Relaxed surfaces of LaTiN2 (P4/nmm)

Miller indices refer to the conventional cell with roughly a = 3.9 Å, c = 7.8 Å. A slab's termination, or an adsorbate's site, needn't be the most stable one. Unless it was free, the lattice is the bulk crystal's, which may come from another functional.

A (203) slab (14 La, 28 N and 14 Ti atoms), relaxed in r2SCAN:
56
Lattice="3.8394 0 0 0 19.3798 0 0 0 26.4469" pbc="T T F"
N 0.96 1.857 8.094
La 0.96 4.552 8.106
N 0.96 17.655 8.444
Ti 2.88 1.999 8.477
La 2.88 16.465 9.053
N 0.96 10.161 9.208
La 0.96 12.787 9.194
Ti 0.96 19.292 9.211
N 2.88 0.48 9.638
N 2.88 3.626 9.566
N 0.96 6.461 9.606
Ti 2.88 10.31 9.645
Ti 0.96 8.186 10.337
N 2.88 11.975 10.721
N 2.88 8.793 10.794
N 0.96 15.379 10.914
La 2.88 5.577 11.002
La 0.96 2.43 11.207
N 0.96 18.782 11.221
Ti 2.88 19.126 11.529
La 2.88 14.074 12.086
Ti 0.96 16.893 12.058
N 0.96 7.564 12.315
La 0.96 10.929 12.305
N 2.88 17.319 12.452
N 2.88 1.278 12.714
N 0.96 4.481 12.67
Ti 2.88 8.177 12.735
Ti 0.96 6.061 13.712
N 0.96 12.96 13.733
N 2.88 9.757 13.777
N 0.96 16.299 13.995
La 2.88 3.308 14.142
N 2.88 6.674 14.132
La 0.96 0.163 14.361
Ti 2.88 16.724 14.389
Ti 0.96 14.491 14.918
La 2.88 11.808 15.24
N 2.88 14.835 15.226
La 0.96 8.661 15.445
N 2.88 18.238 15.533
N 0.96 2.262 15.726
N 0.96 5.445 15.653
Ti 2.88 6.051 16.11
Ti 0.96 3.927 16.802
N 2.88 7.776 16.841
N 0.96 13.758 16.809
N 0.96 10.612 16.881
N 2.88 4.076 17.239
Ti 2.88 14.325 17.236
La 2.88 1.45 17.253
La 0.96 17.153 17.394
Ti 0.96 12.239 17.97
N 2.88 15.962 18.003
La 2.88 9.685 18.341
N 2.88 12.38 18.353

A (212) slab (14 La, 28 N and 14 Ti atoms), relaxed in r2SCAN with the first 20 atoms held:
56
Lattice="8.5851 0 0 1.717 8.5159 0 0 0 26.8835" pbc="T T F"
N 9.014 8.239 11.478
N 2.146 5.541 11.729
N 8.156 2.768 12.013
N 1.288 0.07 12.263
Ti 7.297 7.972 12.534
La 4.722 5.763 12.569
La 2.146 3.238 12.743
Ti 8.156 1.029 12.779
N 3.863 0.416 13.049
N 7.297 6.234 13.3
N 4.722 3.46 13.584
N 6.439 0.762 13.835
Ti 2.146 0.148 14.105
La 9.873 6.455 14.14
Ti 4.722 1.722 14.35
La 7.297 3.931 14.315
N 0.429 1.108 14.62
N 3.863 6.926 14.871
N 1.288 4.152 15.155
N 3.005 1.454 15.406
La 6.462 3.734 8.045
Ti 8.833 5.822 7.982
N 7.118 6.489 8.222
N 8.765 4.055 8.722
N 6.655 1.487 9.133
N 9.712 6.882 9.219
Ti 5.604 6.594 9.462
La 2.928 4.607 9.555
Ti 8.173 8.17 9.623
La 0.445 1.838 9.698
N 3.873 7.349 9.958
N 5.549 4.732 10.106
N 2.928 2.1 10.564
N 6.472 7.796 10.682
Ti 2.15 7.269 10.939
La 8.148 5.12 11.074
Ti 2.987 0.302 11.182
La 5.499 2.485 11.205
Ti 7.315 0.875 15.702
La 6.52 7.208 15.679
La 3.871 4.574 15.81
Ti 1.285 2.424 15.945
N 5.547 1.897 16.201
N 9.091 7.593 16.32
N 6.47 4.962 16.778
N 8.146 2.345 16.926
La 2.989 7.856 17.185
Ti 3.846 1.524 17.26
La 9.092 5.086 17.329
Ti 6.415 3.1 17.422
N 2.307 2.812 17.664
N 5.364 8.207 17.751
N 3.255 5.638 18.162
N 4.901 3.205 18.661
La 5.557 5.959 18.839
Ti 3.187 3.872 18.902

A (111) slab (8 La, 16 N and 8 Ti atoms), relaxed in r2SCAN with the first 14 atoms held:
32
Lattice="5.4297 0 0 2.7149 8.2521 0 0 0 25.4538" pbc="T T F"
N 2.715 3.874 11.009
La 5.43 4.002 11.053
N 1.357 1 11.445
N 4.072 1 11.445
La 2.715 6.25 11.837
N 5.43 6.379 11.881
Ti 5.43 8.172 12.506
Ti 5.43 1.187 12.947
N 5.43 2.981 13.572
La 2.715 3.109 13.617
N 1.357 0.107 14.009
N 4.072 0.107 14.009
La 5.43 5.357 14.4
N 2.715 5.485 14.445
Ti 5.43 3.004 7.992
N 5.43 4.838 8.528
La 2.715 4.696 8.648
N 1.336 2.158 8.942
N 4.094 2.158 8.942
La 5.43 7.111 9.347
N 2.715 7.259 9.422
Ti 5.43 0.86 9.926
Ti 2.715 2.09 10.386
Ti 2.715 7.269 15.068
Ti 2.715 0.247 15.528
N 2.715 2.1 16.032
La 5.43 2.248 16.106
N 4.094 7.201 16.512
N 6.765 7.201 16.512
La 2.715 4.663 16.806
N 5.43 4.521 16.926
Ti 5.43 6.355 17.462

A (313) slab (20 La, 40 N and 20 Ti atoms), relaxed in r2SCAN with the first 30 atoms held:
80
Lattice="8.6873 0 0 -1.6968 12.022 0 0 0 27.6472" pbc="T T F"
Ti 7.763 5.387 11.89
La 5.089 7.462 12.128
N 6.059 1.468 12.185
N 2.831 3.465 12.162
La 2.105 9.493 12.22
Ti -0.57 11.568 12.458
N -0.323 3.633 12.724
N -1.171 9.644 12.724
Ti 7.763 1.709 12.99
La 5.089 3.784 13.228
La 2.105 5.815 13.32
N 4.362 9.812 13.285
N 1.134 11.809 13.262
Ti -0.57 7.89 13.558
N 7.516 5.965 13.824
N 6.668 11.977 13.824
Ti 6.066 10.052 14.09
La 5.089 0.105 14.328
La 2.105 2.136 14.419
N 4.362 6.133 14.385
N 1.134 8.13 14.362
Ti -0.57 4.211 14.657
N 7.516 2.287 14.923
N 6.668 8.298 14.923
Ti 6.066 6.374 15.19
La 3.392 8.449 15.428
N 4.362 2.455 15.485
N 1.134 4.452 15.462
La 0.408 10.48 15.519
Ti 8.118 0.533 15.757
La 5.484 0.16 8.011
N 2.712 0.207 8.183
Ti 2.97 2.044 8.199
N 4.704 2.243 8.973
N 7.625 0.636 9.099
La 3.661 8.505 9.072
Ti 1.157 10.562 9.218
N 0.876 8.639 9.389
N 1.751 2.499 9.526
Ti 0.764 0.714 9.649
La 6.83 2.797 10.038
N 2.983 10.776 9.969
La 3.583 4.703 10.133
N 5.929 8.909 10.249
Ti 1.07 6.932 10.331
N -0.215 11.01 10.501
N 0.719 5.008 10.592
Ti -0.948 9.062 10.735
N 2.902 7.163 11.017
La 5.199 11.146 11.085
La 3.766 1.124 11.182
N 6.027 5.039 11.21
Ti 1.125 3.229 11.325
N 0.36 1.263 11.521
N -0.288 7.344 11.621
N 5.784 10.598 16.026
N 6.834 4.657 16.126
Ti 6.068 2.691 16.322
N 1.167 0.881 16.437
La 3.428 4.796 16.465
La 0.298 6.796 16.563
N 2.595 10.779 16.631
Ti 6.445 8.88 16.913
N 6.474 0.912 17.055
N 5.712 6.932 17.147
Ti 4.426 11.01 17.316
N -0.432 9.033 17.398
La 3.61 1.217 17.514
La 0.363 3.123 17.609
N 2.513 7.166 17.678
Ti 6.429 5.206 17.998
N 5.442 3.421 18.121
N 4.62 9.303 18.258
Ti 4.339 7.38 18.429
N -0.432 5.284 18.548
La 1.835 9.437 18.576
N 2.489 3.677 18.674
Ti 4.224 3.876 19.448
N 4.481 5.713 19.464
La 1.709 5.76 19.636

A (302) slab (18 La, 36 N and 18 Ti atoms), relaxed in r2SCAN:
72
Lattice="3.8394 0 0 0 24.6071 0 0 0 27.9339" pbc="T T F"
La 0.96 5.713 8.088
N 0.96 3.089 8.826
N 0.96 7.975 8.948
Ti 0.96 9.846 9.148
Ti 2.88 3.356 9.181
N 2.88 10.562 9.187
La 0.96 21.95 9.214
N 2.88 5.254 9.73
N 0.96 19.281 9.861
Ti 2.88 19.519 10.221
N 0.96 24.24 10.156
La 0.96 13.507 10.296
Ti 0.96 1.498 10.413
La 2.88 7.618 10.518
N 2.88 2.175 10.683
N 2.88 21.418 10.814
N 0.96 9.97 11.059
N 0.96 15.713 11.117
Ti 2.88 10.791 11.218
Ti 0.96 17.575 11.433
La 0.96 4.714 11.648
N 2.88 12.715 11.675
N 2.88 18.29 11.683
La 2.88 23.759 11.7
N 0.96 7.143 12.392
N 0.96 1.498 12.486
Ti 2.88 2.18 12.735
La 0.96 20.785 12.672
La 2.88 15.119 12.758
Ti 0.96 8.979 12.899
N 2.88 9.802 13.013
N 2.88 3.995 13.292
N 0.96 17.58 13.491
N 0.96 23.18 13.596
La 0.96 12.198 13.715
Ti 2.88 18.236 13.727
Ti 0.96 0.38 14.207
La 2.88 6.419 14.219
N 2.88 20.044 14.337
N 2.88 1.036 14.443
N 0.96 14.622 14.642
N 0.96 8.814 14.921
Ti 2.88 9.638 15.035
La 0.96 3.498 15.176
Ti 0.96 16.436 15.199
La 2.88 22.439 15.262
N 2.88 17.119 15.448
N 2.88 11.474 15.542
La 0.96 19.465 16.234
N 0.96 0.327 16.251
N 0.96 5.901 16.259
La 2.88 13.903 16.286
Ti 2.88 1.041 16.501
Ti 0.96 7.826 16.716
N 2.88 2.904 16.817
N 2.88 8.647 16.875
N 0.96 21.805 17.12
N 0.96 16.442 17.251
La 0.96 10.998 17.416
Ti 2.88 17.118 17.521
La 2.88 5.11 17.638
Ti 0.96 23.705 17.713
N 2.88 18.984 17.778
N 2.88 23.943 18.073
N 0.96 13.362 18.204
N 0.96 8.055 18.747
La 2.88 21.273 18.719
Ti 2.88 8.771 18.786
Ti 0.96 15.261 18.753
N 2.88 10.642 18.986
N 2.88 15.527 19.108
La 2.88 12.904 19.846

A (221) slab (16 La, 32 N and 16 Ti atoms), relaxed in r2SCAN with the first 24 atoms held:
64
Lattice="5.4297 0 0 2.7149 15.8203 0 0 0 26.3383" pbc="T T F"
La 2.715 0.008 11.368
N 5.43 0.142 11.391
Ti 5.43 2.013 11.717
N 4.072 10.584 11.832
N 6.787 10.584 11.832
Ti 2.715 3.334 11.947
N 2.715 5.206 12.273
La 5.43 5.34 12.296
La 2.715 7.685 12.705
N 5.43 7.819 12.728
Ti 5.43 9.691 13.054
N 1.357 2.441 13.169
N 4.072 2.441 13.169
Ti 2.715 11.012 13.284
N 2.715 12.883 13.61
La 5.43 13.017 13.634
La 2.715 15.362 14.042
N 5.43 15.496 14.065
Ti 2.715 1.547 14.391
N 4.072 10.118 14.506
N 6.787 10.118 14.506
Ti 5.43 2.869 14.622
N 5.43 4.74 14.948
La 2.715 4.874 14.971
N 0.655 2.704 8.136
Ti 2.533 11.925 8.119
N 2.4 13.778 8.39
La 5.244 13.777 8.423
La 5.167 0.502 8.698
N 2.471 0.367 8.87
N 6.67 11.07 9.143
Ti 2.219 2.317 9.151
N 3.916 11.412 9.229
Ti 5.207 3.79 9.368
N 5.124 5.809 9.646
La 2.582 5.763 9.786
La 5.339 8.131 10.063
N 2.707 8.279 10.164
N 3.902 2.62 10.373
Ti 2.659 10.179 10.368
N 1.186 3.452 10.627
Ti 5.378 11.476 10.6
N 5.414 13.372 10.902
La 2.664 13.452 11.002
La 5.481 7.25 15.336
N 2.73 7.33 15.437
N 4.244 1.43 15.711
Ti 2.767 9.226 15.739
N 1.528 2.262 15.965
Ti 5.486 10.523 15.97
N 5.437 12.424 16.174
La 2.806 12.571 16.275
La 5.562 14.939 16.552
N 3.02 14.893 16.692
Ti 0.223 1.092 16.97
N 4.229 9.29 17.109
Ti 3.211 2.565 17.188
N 6.904 9.632 17.195
N 2.959 4.515 17.468
La 5.692 4.379 17.64
La 2.901 6.925 17.915
N 5.745 6.924 17.949
N 4.775 2.178 18.203
Ti 5.611 8.778 18.219

A (105) slab (16 La, 32 N and 16 Ti atoms), relaxed in r2SCAN:
64
Lattice="3.8394 0 0 0 20.7183 0 0 0 26.9013" pbc="T T F"
N 0.96 19.823 8.126
N 0.96 6.29 8.301
La 2.88 18.557 8.275
Ti 0.96 4.068 8.382
La 0.96 11.962 8.374
Ti 2.88 6.191 8.721
N 2.88 4.298 8.916
N 2.88 10.701 9.093
N 0.96 2.311 9.312
Ti 0.96 0.296 9.541
N 0.96 16.773 9.457
La 0.96 8.642 9.736
La 2.88 15.045 9.907
Ti 2.88 2.563 9.985
N 2.88 0.501 10.16
N 2.88 6.951 10.518
N 0.96 13.185 10.663
Ti 0.96 17.545 11.133
N 0.96 19.59 11.116
La 0.96 5.146 11.219
La 2.88 11.362 11.357
Ti 2.88 19.823 11.575
N 2.88 3.255 11.805
N 2.88 17.784 11.763
N 0.96 9.661 12.156
N 0.96 15.926 12.372
Ti 0.96 13.9 12.453
La 0.96 1.622 12.699
La 2.88 7.835 12.777
N 2.88 14.128 12.997
Ti 2.88 16.187 12.975
N 2.88 20.535 13.345
N 0.96 6.045 13.556
Ti 0.96 10.394 13.927
N 0.96 12.453 13.904
La 0.96 18.746 14.124
La 2.88 4.24 14.203
Ti 2.88 12.68 14.448
N 2.88 10.655 14.529
N 2.88 16.919 14.745
N 0.96 2.608 15.096
N 0.96 8.796 15.138
Ti 0.96 6.758 15.326
La 0.96 15.218 15.544
La 2.88 0.716 15.682
N 2.88 6.991 15.786
Ti 2.88 9.036 15.768
N 2.88 13.396 16.238
N 0.96 19.63 16.383
N 0.96 5.361 16.741
Ti 0.96 3.299 16.917
La 0.96 11.535 16.994
La 2.88 17.939 17.165
Ti 2.88 5.566 17.361
N 2.88 9.808 17.445
N 2.88 3.551 17.59
N 0.96 15.879 17.809
N 0.96 1.564 17.986
Ti 0.96 20.389 18.18
Ti 2.88 1.794 18.519
La 2.88 14.619 18.527
La 0.96 8.023 18.626
N 2.88 20.291 18.601
N 2.88 6.758 18.776

A (104) slab (12 La, 24 N and 12 Ti atoms), relaxed in r2SCAN with the first 20 atoms held:
48
Lattice="3.8394 0 0 0 17.2216 0 0 0 28.0419" pbc="T T F"
N 2.88 14.705 11.849
La 2.88 8.345 12.042
La 0.96 2.132 12.525
N 0.96 12.993 12.718
N 0.96 6.694 13.032
Ti 0.96 10.978 12.989
N 2.88 0.358 13.273
Ti 2.88 13.296 13.316
N 2.88 11.281 13.587
La 2.88 4.921 13.779
La 0.96 15.929 14.262
N 0.96 9.569 14.455
Ti 0.96 7.554 14.726
N 0.96 3.27 14.769
N 2.88 14.156 15.01
Ti 2.88 9.873 15.053
N 2.88 7.857 15.324
La 2.88 1.497 15.517
La 0.96 12.506 16
N 0.96 6.145 16.193
N 0.96 16.493 8.199
La 2.88 15.199 8.397
N 0.96 2.844 9.423
Ti 0.96 0.538 9.539
N 0.96 13.451 9.714
Ti 2.88 2.763 9.86
N 2.88 0.88 10.101
La 2.88 11.798 10.295
La 0.96 5.215 10.656
N 0.96 16.483 11.123
N 0.96 10.208 11.297
Ti 0.96 14.432 11.302
N 2.88 3.736 11.59
Ti 2.88 16.716 11.581
Ti 0.96 4.135 16.461
N 0.96 17.115 16.452
Ti 2.88 6.418 16.74
N 2.88 10.642 16.745
N 2.88 4.367 16.918
La 2.88 15.636 17.385
La 0.96 9.052 17.747
N 0.96 2.748 17.941
Ti 0.96 0.866 18.182
N 2.88 7.399 18.328
Ti 2.88 3.09 18.503
N 2.88 0.784 18.619
La 0.96 5.652 19.645
N 2.88 4.358 19.842
